Relaxed structures from a DFT study of interstitial H in amorphous In-Zn oxide (In:Zn = 1:2)

They can include metastable forms and reference structures, such as a clean host or a free molecule. Learned potentials proposed many of the starting structures, and made any amorphous part.

A periodic cell (In24O84Zn48), relaxed in r2SCAN:
156
Lattice="12.459 0 0 0 12.459 0 0 0 12.459" pbc="T T T"
O 5.881 1.4 0.011
Zn 3.544 6.671 0.022
Zn 1.69 4.009 0.139
In 12.336 6.774 0.135
In 5.37 3.571 0.222
Zn 1.651 10.834 0.281
O 8.019 11.629 0.302
Zn 11.971 1.951 0.4
Zn 8.295 2.2 0.395
Zn 2.902 1.585 0.731
O 10.164 2.993 0.677
Zn 4.767 9.443 0.747
Zn 8.049 9.539 0.748
O 8.31 6.814 0.853
O 7.347 3.838 0.977
In 9.271 4.935 0.996
Zn 11.579 9.432 1.046
In 9.972 12.149 1.086
O 5.219 11.306 1.212
O 11.279 5.5 1.339
O 0.003 11.119 1.261
O 1.299 2.509 1.386
O 2.902 9.837 1.434
Zn 6.716 0.149 1.536
In 6.265 6.807 1.463
O 9.763 10.048 1.556
O 6.452 8.868 1.723
O 3.924 7.026 1.94
O 0.289 8.024 1.867
O 11.423 0.961 2.02
O 8.617 1.157 2.089
Zn 2.242 8.195 2.273
O 4.945 3.735 2.414
O 3.52 1.063 2.552
In 3.69 11.438 2.681
In 10.291 2.603 2.789
Zn 3.712 5.244 2.82
Zn 6.902 4.113 2.927
O 1.735 4.985 3.019
Zn 12.168 5.202 2.979
O 9.041 4.435 3.126
In 0.094 11.972 3.136
O 6.837 6.079 3.329
In 1.49 2.838 3.399
Zn 9.326 10.011 3.416
O 6.381 0.49 3.523
Zn 11.65 8.156 3.634
Zn 6.316 9.273 3.584
O 11.928 3.439 3.827
Zn 8.718 6.457 3.795
O 10.06 11.812 3.824
In 4.889 2.101 3.904
O 2.031 11.374 4.007
O 9.616 8.151 4.111
O 12.051 10.015 4.138
O 4.724 10.376 4.147
In 8.392 0.54 4.265
O 2.147 8.168 4.261
O 0.667 1.094 4.476
O 12.107 6.482 4.484
O 7.676 10.302 4.523
Zn 1.792 6.225 4.575
O 3.91 5.66 4.727
O 2.998 2.762 4.846
Zn 3.89 8.655 4.846
O 9.639 2.17 4.869
O 6.608 3.39 4.905
Zn 5.743 6.155 4.957
Zn 1.338 9.835 5.011
Zn 8.583 3.81 5.074
O 5.745 8.105 5.05
Zn 2.481 0.512 5.184
Zn 11.031 11.128 5.369
In 5.97 11.625 5.391
O 4.573 0.766 5.595
O 8.936 5.658 5.626
In 11.691 2.042 5.734
Zn 8.648 9.024 5.751
Zn 3.383 4.333 6.014
O 7.699 0.169 6.237
In 10.98 5.936 6.157
O 1.776 5.602 6.481
O 11.417 3.944 6.649
O 10.059 10.033 6.646
O 11.452 0.041 6.657
Zn 6.133 3.947 6.824
O 6.105 5.929 6.896
O 3.535 8.532 6.863
O 1.064 9.661 6.931
In 5.65 8.371 7.149
O 2.556 12.26 7.06
O 5.351 10.602 7.167
O 0.779 2.154 7.334
Zn 0.891 4.112 7.32
In 1.674 7.578 7.3
O 7.806 8.239 7.278
O 11.917 7.393 7.393
Zn 3.183 10.437 7.444
O 4.363 3.458 7.487
Zn 0.712 0.117 7.591
In 4.075 1.333 7.568
Zn 7.665 1.562 7.626
In 8.044 6.159 7.621
Zn 11.673 9.364 7.568
O 7.875 3.594 7.932
In 9.706 11.668 7.941
Zn 10.03 3.553 8.043
O 9.933 5.543 8.16
O 9.377 1.152 8.431
O 6.002 1.032 8.586
Zn 6.232 11.536 8.601
Zn 11.159 6.707 9.119
O 11.189 10.597 9.142
O 8.05 10.931 9.097
O 1.673 4.199 9.152
O 5.832 8.509 9.217
Zn 7.986 8.952 9.164
O 1.563 7.671 9.339
O 3.193 1.679 9.434
O 3.092 10.591 9.461
O 0.738 0.31 9.575
In 0.649 2.401 9.553
O 10.996 2.952 9.578
O 9.759 8.045 9.557
In 3.77 3.709 9.74
O 7.388 6.172 9.775
O 3.737 5.769 10.019
Zn 1.716 9.374 10.001
In 7.801 4.118 10.136
Zn 2.614 12.409 10.121
Zn 1.678 5.92 10.163
Zn 4.674 9.719 10.241
Zn 9.901 1.452 10.29
In 5.468 6.786 10.389
Zn 6.289 1.546 10.482
O 5.797 3.513 10.479
Zn 11.047 9.238 10.488
O 12.086 5.97 10.61
O 5.673 11.386 10.574
Zn 12.013 11.713 10.649
O 8.178 2.156 10.903
Zn 11.185 4.26 11.031
Zn 7.58 11.018 11.018
O 9.379 5.056 11.278
In 8.937 7.196 11.322
O 7.791 9.005 11.335
O 0.527 10.095 11.267
O 0.291 3.11 11.521
O 4.399 8.342 11.646
O 10.822 0.391 11.659
O 3.407 3.195 12.034
O 10.863 8.224 12.09
Zn 4.744 12.272 12.055
O 2.776 12.375 12.097
O 1.795 5.934 12.268
O 5.393 5.782 12.35

A periodic cell (HIn24O84Zn48, charge +1), relaxed in r2SCAN:
157
Lattice="12.459 0 0 0 12.459 0 0 0 12.459" pbc="T T T"
O 5.822 1.435 0.005
Zn 3.52 6.74 0.077
In 12.328 6.828 0.128
In 5.37 3.58 0.205
Zn 1.714 4.03 0.187
O 8.111 12.145 0.16
Zn 1.636 10.835 0.317
Zn 11.976 1.99 0.375
Zn 8.297 2.137 0.38
Zn 2.929 1.595 0.714
O 10.162 3 0.655
Zn 4.796 9.455 0.747
O 8.264 6.88 0.807
Zn 8.192 9.042 0.834
O 7.364 3.851 0.94
In 9.267 4.943 0.964
Zn 11.516 9.452 1.055
In 9.995 12.216 1.089
O 5.269 11.298 1.219
O 11.271 5.533 1.304
O 12.419 11.12 1.257
O 1.314 2.501 1.373
O 2.918 9.844 1.446
Zn 6.727 0.18 1.537
In 6.186 6.757 1.506
O 9.665 10.098 1.51
O 6.436 8.814 1.743
O 0.271 8.059 1.865
O 11.45 0.993 2.021
O 3.904 7.028 1.984
O 8.654 1.279 2.209
Zn 2.22 8.237 2.316
O 4.962 3.743 2.4
O 3.544 1.063 2.531
In 3.72 11.448 2.685
In 10.3 2.636 2.785
Zn 3.701 5.211 2.819
Zn 6.934 4.093 2.905
O 1.723 4.99 2.981
Zn 12.148 5.229 2.958
O 9.061 4.487 3.104
In 0.088 11.987 3.135
O 6.84 6.064 3.34
In 1.469 2.841 3.388
Zn 9.278 10.066 3.395
O 6.386 0.479 3.512
Zn 11.634 8.181 3.645
Zn 6.298 9.262 3.592
O 11.93 3.476 3.82
Zn 8.728 6.467 3.786
O 10.054 11.828 3.819
In 4.903 2.095 3.885
O 2.034 11.395 3.992
O 9.6 8.186 4.056
O 12.054 10.033 4.142
O 4.72 10.379 4.169
In 8.403 0.604 4.275
O 2.127 8.176 4.311
O 0.659 1.107 4.479
Zn 1.792 6.206 4.549
O 12.104 6.502 4.485
O 7.655 10.287 4.534
O 3.886 5.642 4.723
O 2.995 2.746 4.821
O 9.665 2.211 4.911
O 6.63 3.383 4.88
Zn 5.72 6.145 4.947
Zn 3.878 8.673 4.859
Zn 1.335 9.888 5.026
Zn 8.596 3.835 5.07
O 5.714 8.092 5.056
Zn 2.49 0.539 5.17
Zn 11.009 11.131 5.365
In 6.003 11.624 5.392
O 4.602 0.765 5.587
O 8.955 5.684 5.616
In 11.693 2.034 5.747
Zn 8.652 9.025 5.735
Zn 3.379 4.308 6.003
O 7.733 0.17 6.242
In 11 5.912 6.158
O 1.763 5.602 6.476
O 11.465 0.023 6.668
O 11.439 3.94 6.666
O 10.044 10.039 6.655
Zn 6.133 3.934 6.794
O 6.086 5.926 6.889
O 3.533 8.541 6.912
O 1.031 9.639 6.941
O 2.573 12.246 7.035
In 1.66 7.593 7.192
In 5.658 8.354 7.153
O 5.398 10.602 7.188
O 0.781 2.136 7.345
Zn 0.901 4.093 7.322
O 7.808 8.232 7.26
O 11.93 7.368 7.45
Zn 3.286 10.473 7.426
O 4.368 3.441 7.464
Zn 0.736 0.108 7.59
In 4.108 1.31 7.557
Zn 7.67 1.567 7.627
In 8.026 6.148 7.587
Zn 11.638 9.363 7.569
O 7.852 3.597 7.898
In 9.715 11.708 7.941
Zn 10.027 3.468 8.024
O 9.884 5.479 8.154
O 9.421 1.221 8.408
O 6.022 1.028 8.596
Zn 6.284 11.54 8.642
O 1.697 4.16 9.138
Zn 11.024 6.656 9.104
Zn 7.974 9.011 9.122
O 8.101 10.966 9.145
O 5.87 8.498 9.229
O 11.185 10.6 9.161
O 3.236 1.667 9.419
O 1.568 7.73 9.369
O 3.191 10.622 9.443
O 9.717 8.057 9.511
O 0.78 0.291 9.579
In 0.648 2.384 9.569
O 11.023 2.985 9.59
H 0.638 7.533 9.587
In 3.81 3.689 9.701
O 7.378 6.167 9.785
O 3.736 5.777 9.904
Zn 1.785 9.543 10.013
In 7.819 4.114 10.097
Zn 2.658 12.436 10.142
Zn 1.766 5.772 10.237
Zn 9.921 1.476 10.307
Zn 4.763 9.738 10.265
In 5.443 6.774 10.391
Zn 6.304 1.551 10.496
O 5.807 3.538 10.465
O 12.171 6.098 10.531
Zn 10.912 9.289 10.508
O 5.744 11.385 10.621
Zn 12.041 11.707 10.661
O 8.19 2.194 10.866
Zn 11.229 4.319 11.009
In 8.867 7.161 11.223
Zn 7.654 11.036 11.153
O 9.425 5.09 11.25
O 0.537 10.062 11.281
O 7.855 9.066 11.369
O 0.313 3.199 11.519
O 4.385 8.354 11.641
O 10.915 0.451 11.651
O 3.401 3.222 12.01
O 10.806 8.24 12.086
Zn 4.759 12.266 12.068
O 2.785 12.357 12.11
O 5.338 5.793 12.345
O 1.794 5.967 12.268

A periodic cell (HIn24O84Zn48, charge +1), relaxed in HSE06:
157
Lattice="12.459 0 0 0 12.459 0 0 0 12.459" pbc="T T T"
Zn 3.525 6.722 0.07
In 12.325 6.83 0.135
In 5.368 3.581 0.2
Zn 1.704 4.01 0.173
O 8.1 12.134 0.162
Zn 1.665 10.839 0.318
Zn 11.961 1.981 0.38
Zn 8.279 2.161 0.386
Zn 2.933 1.591 0.721
O 10.153 3.003 0.668
O 8.274 6.872 0.81
Zn 8.209 9.027 0.844
Zn 4.798 9.429 0.76
O 7.352 3.87 0.94
In 9.268 4.94 0.967
Zn 11.534 9.473 1.056
In 9.965 12.228 1.089
O 5.266 11.281 1.221
O 11.273 5.526 1.287
O 0.006 11.124 1.273
O 1.308 2.485 1.377
Zn 6.715 0.171 1.535
In 6.197 6.75 1.496
O 2.93 9.837 1.457
O 9.672 10.115 1.513
O 6.442 8.794 1.753
O 0.266 8.056 1.865
O 11.425 0.973 2.024
O 3.902 7.013 1.972
O 8.646 1.288 2.207
Zn 2.217 8.231 2.316
O 4.956 3.727 2.394
O 3.562 1.037 2.524
In 3.724 11.435 2.687
In 10.294 2.628 2.782
Zn 3.699 5.203 2.821
Zn 6.921 4.098 2.905
O 1.716 4.98 2.992
Zn 12.142 5.232 2.955
O 9.064 4.491 3.093
In 0.096 11.994 3.13
O 6.833 6.069 3.331
In 1.447 2.844 3.384
Zn 9.272 10.082 3.399
O 6.386 0.487 3.505
Zn 6.291 9.256 3.602
Zn 11.627 8.194 3.652
O 11.918 3.47 3.802
Zn 8.721 6.475 3.786
O 10.017 11.843 3.836
In 4.897 2.082 3.867
O 2.035 11.408 3.987
O 9.595 8.199 4.055
O 12.038 10.064 4.145
O 4.719 10.383 4.174
In 8.39 0.631 4.272
O 2.128 8.177 4.313
O 0.639 1.112 4.474
O 12.092 6.505 4.481
O 7.641 10.28 4.539
Zn 1.793 6.201 4.551
O 3.889 5.631 4.719
O 2.985 2.732 4.792
O 9.671 2.219 4.905
O 6.638 3.379 4.869
Zn 3.875 8.678 4.873
Zn 8.6 3.849 5.046
Zn 5.717 6.149 4.951
Zn 1.322 9.892 5.007
O 5.706 8.091 5.073
Zn 2.492 0.553 5.16
Zn 10.986 11.17 5.369
In 6.002 11.634 5.381
O 4.608 0.772 5.578
O 8.968 5.694 5.611
In 11.685 2.039 5.749
Zn 8.652 9.046 5.745
Zn 3.39 4.287 5.986
In 10.999 5.922 6.148
O 7.701 0.196 6.206
O 1.773 5.613 6.482
O 11.474 0.038 6.679
O 11.432 3.956 6.654
O 10.056 10.049 6.664
Zn 6.157 3.921 6.794
O 6.111 5.9 6.878
O 3.537 8.552 6.917
O 1.042 9.622 6.925
O 2.584 12.27 7.032
In 5.66 8.393 7.149
In 1.672 7.597 7.188
O 5.405 10.616 7.184
Zn 0.894 4.115 7.329
O 7.799 8.236 7.262
O 0.749 2.164 7.352
O 4.381 3.428 7.447
O 11.939 7.36 7.437
Zn 3.288 10.491 7.438
In 4.152 1.304 7.549
Zn 11.655 9.353 7.547
Zn 0.751 0.147 7.59
Zn 7.71 1.539 7.635
In 8.022 6.165 7.577
O 7.882 3.579 7.918
Zn 10.018 3.52 8.02
In 9.76 11.667 7.993
O 9.873 5.515 8.132
O 9.427 1.149 8.444
O 6.052 1.02 8.591
Zn 6.31 11.538 8.647
Zn 11.02 6.67 9.093
Zn 7.963 8.989 9.139
O 1.696 4.135 9.152
O 5.852 8.477 9.219
O 11.224 10.581 9.172
O 8.115 10.938 9.152
O 3.326 1.645 9.415
O 1.565 7.717 9.355
O 3.169 10.614 9.446
O 9.716 8.053 9.538
O 0.783 0.336 9.587
In 0.585 2.407 9.565
O 10.987 3.008 9.588
H 0.651 7.483 9.593
In 3.811 3.67 9.695
O 7.37 6.168 9.785
O 3.745 5.748 9.91
Zn 1.763 9.527 10.002
In 7.805 4.124 10.099
Zn 2.659 12.452 10.138
Zn 1.773 5.756 10.244
Zn 9.901 1.485 10.322
Zn 4.748 9.723 10.256
In 5.436 6.763 10.384
Zn 6.3 1.57 10.488
O 5.803 3.55 10.466
O 12.17 6.117 10.527
Zn 10.921 9.277 10.52
O 5.738 11.361 10.615
Zn 12.064 11.721 10.667
O 8.181 2.221 10.873
Zn 11.217 4.339 11.016
In 8.863 7.154 11.232
Zn 7.639 11.013 11.161
O 9.407 5.095 11.255
O 0.55 10.077 11.288
O 7.857 9.046 11.384
O 0.287 3.196 11.517
O 4.388 8.342 11.636
O 10.906 0.442 11.656
O 3.404 3.225 12.019
O 10.82 8.242 12.101
Zn 4.776 12.252 12.071
O 2.804 12.36 12.102
O 5.353 5.795 12.343
O 1.783 5.964 12.268
O 5.819 1.44 12.457

A periodic cell (HIn24O84Zn48, charge +1), relaxed in r2SCAN:
157
Lattice="12.459 0 0 0 12.459 0 0 0 12.459" pbc="T T T"
Zn 3.496 6.831 0.08
In 12.311 6.833 0.118
In 5.413 3.577 0.213
Zn 1.579 4.085 0.247
O 8.063 12.164 0.175
Zn 11.929 1.926 0.325
Zn 1.625 10.745 0.304
Zn 8.323 2.119 0.376
O 10.167 2.992 0.635
Zn 4.834 9.464 0.74
O 8.277 6.879 0.809
Zn 8.225 9.003 0.826
Zn 2.699 1.276 0.938
O 7.378 3.81 0.972
In 9.263 4.941 0.977
Zn 11.511 9.458 1.069
In 9.968 12.21 1.108
O 5.224 11.313 1.221
O 11.29 5.487 1.284
O 12.444 11.109 1.282
O 1.4 2.541 1.403
O 2.924 9.806 1.431
Zn 6.686 0.172 1.536
In 6.189 6.771 1.513
O 9.656 10.106 1.519
O 6.459 8.827 1.755
O 0.253 8.052 1.873
O 11.481 0.991 1.999
O 3.919 7.03 1.984
O 8.684 1.278 2.213
Zn 2.204 8.212 2.307
O 4.943 3.715 2.38
O 3.5 0.968 2.655
In 3.713 11.35 2.735
In 10.324 2.632 2.776
Zn 3.71 5.217 2.819
Zn 6.933 4.077 2.919
O 1.726 5.009 2.987
Zn 12.139 5.241 2.956
O 9.087 4.486 3.107
In 0.076 11.97 3.16
O 6.847 6.045 3.334
In 1.478 2.878 3.439
Zn 9.288 10.066 3.409
O 6.386 0.486 3.493
Zn 6.334 9.248 3.612
Zn 11.624 8.178 3.65
O 11.938 3.48 3.82
Zn 8.728 6.463 3.793
O 10.076 11.835 3.813
In 4.91 2.085 3.896
O 2.015 11.347 4.013
O 9.589 8.184 4.065
O 12.041 10.018 4.166
O 4.743 10.332 4.2
In 8.405 0.603 4.272
O 2.143 8.169 4.282
O 0.678 1.111 4.479
O 12.092 6.495 4.473
Zn 1.771 6.231 4.56
O 7.673 10.302 4.55
O 3.923 5.685 4.705
O 3.032 2.781 4.817
O 9.682 2.202 4.9
O 6.657 3.357 4.86
Zn 3.904 8.583 4.864
Zn 5.766 6.139 4.974
Zn 1.328 9.832 5.041
Zn 8.634 3.831 5.066
O 5.771 8.081 5.078
Zn 2.496 0.496 5.157
Zn 11.006 11.133 5.381
In 5.999 11.616 5.406
O 4.584 0.746 5.576
O 8.949 5.678 5.623
In 11.694 2.031 5.759
Zn 8.664 9.028 5.756
Zn 3.397 4.346 5.969
O 7.708 0.192 6.222
In 10.992 5.931 6.16
O 1.794 5.601 6.46
O 11.471 0.031 6.669
O 11.432 3.948 6.657
O 10.064 10.033 6.671
Zn 6.195 3.917 6.767
O 6.122 5.888 6.902
O 3.556 8.529 6.882
O 1.085 9.654 6.96
O 2.568 12.253 7.05
In 5.669 8.408 7.167
O 5.38 10.624 7.208
O 0.79 2.159 7.343
Zn 0.896 4.116 7.297
In 1.693 7.57 7.305
O 7.815 8.25 7.288
O 4.402 3.419 7.396
O 11.935 7.387 7.383
Zn 3.19 10.432 7.448
Zn 0.731 0.126 7.597
In 4.11 1.271 7.558
Zn 7.688 1.551 7.638
In 8.054 6.169 7.612
Zn 11.687 9.362 7.576
O 7.892 3.584 7.913
In 9.737 11.672 7.98
Zn 10.049 3.545 8.056
O 9.932 5.54 8.171
O 9.412 1.169 8.426
O 6.019 1.02 8.588
Zn 6.29 11.529 8.66
O 1.691 4.218 9.12
Zn 11.184 6.709 9.101
O 5.86 8.518 9.241
Zn 8.011 9.004 9.158
O 11.222 10.6 9.156
O 8.099 10.96 9.173
O 1.567 7.673 9.345
O 3.255 1.699 9.436
In 3.832 3.758 9.478
O 9.777 8.058 9.522
O 3.101 10.608 9.472
O 0.762 0.339 9.583
In 0.653 2.431 9.56
O 11.006 2.96 9.607
O 7.383 6.175 9.778
O 3.743 5.775 10
Zn 1.716 9.386 9.984
In 7.789 4.105 10.098
Zn 2.628 12.433 10.103
Zn 1.662 5.922 10.164
Zn 4.692 9.741 10.23
Zn 9.883 1.455 10.303
O 5.773 3.541 10.44
In 5.462 6.8 10.405
Zn 6.249 1.556 10.485
Zn 11.014 9.26 10.507
O 12.073 5.977 10.617
O 5.715 11.371 10.629
Zn 12.048 11.72 10.653
O 8.145 2.173 10.875
Zn 11.176 4.263 11.063
In 8.911 7.14 11.206
Zn 7.625 11.014 11.178
O 9.356 5.048 11.274
O 0.525 10.076 11.271
O 7.857 9.043 11.368
O 0.316 3.13 11.545
H 3.527 4.656 11.607
O 10.874 0.42 11.656
O 4.412 8.37 11.652
O 3.397 3.728 11.893
Zn 4.715 12.249 12.048
O 10.798 8.249 12.11
O 2.738 12.341 12.101
O 1.784 6.009 12.277
O 5.688 1.457 12.444
O 5.358 5.8 12.357

A periodic cell (HIn24O84Zn48, charge +1), relaxed in HSE06:
157
Lattice="12.459 0 0 0 12.459 0 0 0 12.459" pbc="T T T"
Zn 3.503 6.802 0.07
In 12.301 6.83 0.129
In 5.415 3.582 0.209
Zn 1.578 4.068 0.225
O 8.056 12.155 0.176
Zn 11.915 1.914 0.327
Zn 1.651 10.757 0.304
Zn 8.311 2.144 0.379
O 10.162 3 0.641
O 8.284 6.873 0.814
Zn 8.241 8.992 0.838
Zn 4.833 9.437 0.752
Zn 2.72 1.284 0.943
O 7.369 3.829 0.972
In 9.26 4.942 0.982
Zn 11.53 9.479 1.066
In 9.943 12.222 1.107
O 5.222 11.295 1.221
O 11.281 5.49 1.284
O 0.027 11.114 1.297
O 1.399 2.53 1.403
O 2.935 9.8 1.442
Zn 6.675 0.161 1.534
In 6.197 6.765 1.506
O 9.666 10.125 1.521
O 6.464 8.809 1.764
O 0.247 8.051 1.874
O 11.457 0.975 2
O 3.921 7.014 1.969
O 8.682 1.288 2.208
Zn 2.202 8.205 2.306
O 4.94 3.7 2.374
O 3.526 0.943 2.646
In 3.716 11.338 2.736
In 10.321 2.628 2.769
Zn 3.707 5.21 2.821
Zn 6.92 4.084 2.918
O 1.72 5.001 3.002
Zn 12.135 5.246 2.961
O 9.087 4.488 3.096
In 0.08 11.976 3.157
O 6.84 6.053 3.327
In 1.456 2.881 3.43
Zn 9.284 10.083 3.412
O 6.392 0.493 3.486
Zn 6.327 9.242 3.622
Zn 11.619 8.19 3.654
O 11.927 3.475 3.801
Zn 8.722 6.47 3.792
O 10.043 11.85 3.829
In 4.907 2.073 3.88
O 2.017 11.362 4.006
O 9.585 8.197 4.062
O 12.027 10.047 4.168
O 4.744 10.34 4.203
In 8.397 0.633 4.266
O 2.146 8.17 4.28
O 0.657 1.118 4.471
O 12.084 6.503 4.478
Zn 1.774 6.229 4.567
O 7.661 10.294 4.556
O 3.926 5.668 4.702
O 3.019 2.761 4.788
O 6.665 3.348 4.848
O 9.689 2.212 4.891
Zn 3.899 8.595 4.879
Zn 8.637 3.845 5.041
Zn 5.76 6.144 4.98
Zn 1.319 9.836 5.019
Zn 2.499 0.515 5.144
O 5.761 8.082 5.097
Zn 10.986 11.168 5.386
In 6.004 11.628 5.394
O 4.595 0.754 5.567
O 8.963 5.69 5.617
In 11.686 2.038 5.757
Zn 8.667 9.043 5.762
Zn 3.403 4.322 5.951
O 7.687 0.218 6.186
In 10.991 5.945 6.157
O 1.808 5.609 6.469
O 11.426 3.966 6.646
O 11.478 0.048 6.677
O 10.078 10.037 6.678
Zn 6.215 3.893 6.766
O 6.147 5.848 6.888
O 3.562 8.543 6.89
O 1.098 9.637 6.943
O 2.576 12.277 7.044
In 5.671 8.466 7.162
O 5.394 10.646 7.202
O 0.755 2.184 7.349
Zn 0.888 4.137 7.304
In 1.708 7.571 7.309
O 7.805 8.251 7.286
O 4.407 3.404 7.387
O 11.95 7.374 7.388
In 4.151 1.256 7.549
Zn 3.165 10.444 7.458
Zn 0.743 0.166 7.596
Zn 7.726 1.523 7.644
In 8.044 6.182 7.6
Zn 11.706 9.35 7.558
O 7.915 3.563 7.93
Zn 10.041 3.592 8.049
In 9.774 11.628 8.024
O 9.915 5.572 8.15
O 9.416 1.096 8.461
O 6.046 1.014 8.582
Zn 6.314 11.53 8.667
O 1.688 4.195 9.133
Zn 11.172 6.708 9.101
O 5.841 8.497 9.229
Zn 8 8.98 9.172
O 11.255 10.577 9.167
O 8.111 10.929 9.179
O 1.596 7.662 9.337
O 3.338 1.676 9.428
In 3.829 3.736 9.46
O 9.772 8.05 9.548
O 3.089 10.606 9.475
O 0.765 0.378 9.59
In 0.59 2.453 9.554
O 10.968 2.981 9.606
O 7.372 6.176 9.774
O 3.746 5.734 10.029
Zn 1.713 9.374 9.995
In 7.775 4.114 10.096
Zn 2.629 12.45 10.102
Zn 1.656 5.915 10.173
Zn 4.684 9.729 10.226
Zn 9.863 1.461 10.317
O 5.766 3.554 10.437
In 5.451 6.788 10.397
Zn 6.241 1.577 10.476
Zn 11.012 9.248 10.521
O 12.062 5.983 10.625
O 5.711 11.353 10.624
Zn 12.069 11.726 10.654
O 8.135 2.198 10.88
Zn 11.158 4.274 11.078
In 8.902 7.133 11.216
Zn 7.613 10.994 11.184
O 9.332 5.054 11.281
O 0.535 10.081 11.281
O 7.858 9.025 11.382
O 0.293 3.124 11.542
H 3.534 4.633 11.571
O 4.411 8.356 11.645
O 10.868 0.408 11.659
O 3.404 3.725 11.909
O 10.806 8.249 12.126
Zn 4.732 12.241 12.053
O 2.756 12.349 12.099
O 1.768 6.009 12.281
O 5.685 1.466 12.438
O 5.379 5.803 12.353

A periodic cell (HIn24O84Zn48, charge +1), relaxed in r2SCAN:
157
Lattice="12.459 0 0 0 12.459 0 0 0 12.459" pbc="T T T"
O 5.833 1.403 0.032
Zn 1.726 4.037 0.135
Zn 3.534 6.726 0.111
In 12.318 6.804 0.157
O 8.12 12.084 0.159
Zn 12.016 1.969 0.336
In 5.422 3.552 0.286
Zn 1.635 10.824 0.287
Zn 8.366 2.145 0.39
O 10.227 3.019 0.64
Zn 2.911 1.579 0.728
Zn 4.813 9.452 0.742
O 8.28 6.875 0.803
Zn 8.216 9.031 0.813
O 7.406 3.826 0.99
In 9.287 4.951 0.991
Zn 11.53 9.442 1.057
In 10.014 12.193 1.075
O 5.263 11.297 1.224
O 1.311 2.537 1.348
O 12.431 11.109 1.257
O 11.269 5.545 1.374
O 2.923 9.847 1.423
Zn 6.743 0.167 1.523
In 6.203 6.764 1.499
O 9.679 10.079 1.519
O 6.459 8.82 1.738
O 0.283 8.054 1.872
O 11.473 0.981 2.005
O 3.932 7.028 2.005
O 8.678 1.253 2.179
Zn 2.23 8.245 2.302
O 4.979 3.74 2.437
O 3.517 1.068 2.551
In 3.716 11.443 2.682
In 10.316 2.619 2.768
Zn 3.715 5.222 2.849
Zn 6.955 4.095 2.952
O 1.741 4.98 3.032
Zn 12.168 5.207 3.003
O 9.079 4.478 3.131
In 0.096 11.969 3.134
O 6.845 6.065 3.338
In 1.492 2.82 3.378
Zn 9.297 10.047 3.401
O 6.388 0.486 3.507
Zn 11.651 8.163 3.644
Zn 6.317 9.278 3.586
O 11.949 3.433 3.819
Zn 8.722 6.469 3.794
O 10.068 11.819 3.816
In 4.913 2.09 3.905
O 2.045 11.377 4
O 9.609 8.173 4.085
O 12.061 10.018 4.14
O 4.735 10.385 4.162
In 8.397 0.565 4.266
O 2.144 8.178 4.282
O 0.672 1.087 4.476
O 12.106 6.491 4.508
O 7.67 10.308 4.535
Zn 1.81 6.231 4.577
O 3.919 5.656 4.745
O 3.004 2.743 4.832
Zn 3.897 8.669 4.846
O 9.637 2.184 4.871
O 6.627 3.39 4.922
Zn 5.754 6.162 4.971
Zn 1.342 9.86 5.029
Zn 8.609 3.826 5.091
O 5.749 8.109 5.061
Zn 2.501 0.522 5.169
Zn 11.011 11.103 5.364
In 5.987 11.624 5.414
O 4.602 0.777 5.612
O 8.894 5.692 5.637
In 11.643 1.995 5.693
Zn 8.633 9.031 5.752
Zn 3.398 4.302 5.99
In 10.922 5.985 6.157
O 7.711 0.177 6.252
O 11.279 3.932 6.55
O 1.787 5.582 6.489
O 11.442 0.028 6.646
O 10.042 10.034 6.657
Zn 6.121 3.958 6.828
O 6.091 5.938 6.92
O 3.528 8.562 6.857
O 1.042 9.694 6.947
Zn 0.693 4.123 7.077
O 2.57 12.289 7.06
In 5.641 8.373 7.163
O 5.367 10.613 7.203
O 0.753 2.198 7.294
In 1.664 7.608 7.274
O 7.797 8.252 7.292
O 11.924 7.395 7.401
Zn 0.705 0.082 7.543
O 4.343 3.471 7.522
Zn 3.226 10.468 7.452
In 4.064 1.353 7.577
In 8.03 6.172 7.638
Zn 11.652 9.376 7.589
Zn 7.635 1.557 7.652
O 7.855 3.594 7.936
In 9.678 11.687 7.94
Zn 10 3.518 8.027
O 9.924 5.535 8.174
O 9.386 1.191 8.417
H 2.314 4.686 8.44
O 5.961 1.039 8.648
Zn 6.235 11.533 8.667
O 1.557 4.42 8.99
Zn 11.175 6.696 9.117
O 8.06 10.96 9.144
O 5.817 8.475 9.238
Zn 7.997 9.001 9.155
O 11.161 10.607 9.154
O 1.654 7.716 9.316
O 3.033 1.782 9.411
O 0.744 0.288 9.51
In 0.701 2.39 9.465
O 11.054 2.977 9.536
O 9.771 8.048 9.515
O 3.127 10.63 9.466
O 7.375 6.154 9.804
In 3.919 3.618 9.902
O 3.722 5.67 9.925
Zn 1.716 9.43 9.97
In 7.856 4.104 10.126
Zn 2.591 12.426 10.127
Zn 9.962 1.462 10.276
Zn 1.707 6.05 10.255
Zn 4.684 9.711 10.255
In 5.422 6.75 10.391
Zn 11.003 9.259 10.506
Zn 6.389 1.494 10.554
O 5.888 3.488 10.551
O 12.115 6.005 10.627
O 5.713 11.347 10.636
Zn 12.029 11.719 10.625
O 8.243 2.171 10.891
Zn 11.236 4.259 11.009
In 8.917 7.141 11.213
Zn 7.632 10.996 11.153
O 9.421 5.056 11.276
O 7.857 9.028 11.348
O 0.53 10.101 11.257
O 0.405 3.141 11.418
O 10.937 0.465 11.65
O 4.401 8.32 11.66
O 3.451 3.208 12.052
O 10.821 8.232 12.1
Zn 4.74 12.249 12.069
O 2.773 12.379 12.091
O 1.807 5.97 12.294
O 5.347 5.761 12.359
